Relaxed structures: Ag2Al2STe3

In Ag2Al2STe3, a fraction x of the Te atoms was replaced by Se. Every composition used one cell of 8 atoms with 3 of these sites, and the atoms and the lattice relaxed.

Ag2Al2STe2Se (C2), relaxed in PBEsol:
{"group": "C2", "cell": {"a": 12.73, "b": 6.166, "c": 5.92, "beta": 117.68}, "sites": [["Ag", "4c", 0.1023, 0.9804, 0.8097], ["Al", "4c", 0.1148, 0.4761, 0.3664], ["S", "2b", 0, 0.283, 0.5], ["Se", "2a", 0, 0.7024, 0], ["Te", "4c", 0.2426, 0.2143, 0.2501]]}

Ag2Al2STe2Se (C2), relaxed in r2SCAN:
{"group": "C2", "cell": {"a": 12.715, "b": 6.298, "c": 6.0, "beta": 117.9}, "sites": [["Ag", "4c", 0.104, 0.9838, 0.8223], ["Al", "4c", 0.1139, 0.4742, 0.3675], ["S", "2b", 0, 0.2858, 0.5], ["Se", "2a", 0, 0.6889, 0], ["Te", "4c", 0.2451, 0.2182, 0.2604]]}

Ag2Al2STeSe2 (C2), relaxed in PBEsol:
{"group": "C2", "cell": {"a": 12.44, "b": 5.915, "c": 5.951, "beta": 116.69}, "sites": [["Ag", "4c", 0.1245, 0.9996, 0.8444], ["Al", "4c", 0.1273, 0.4617, 0.3923], ["S", "2b", 0, 0.2632, 0.5], ["Se", "4c", 0.2478, 0.2162, 0.2758], ["Te", "2a", 0, 0.7088, 0]]}
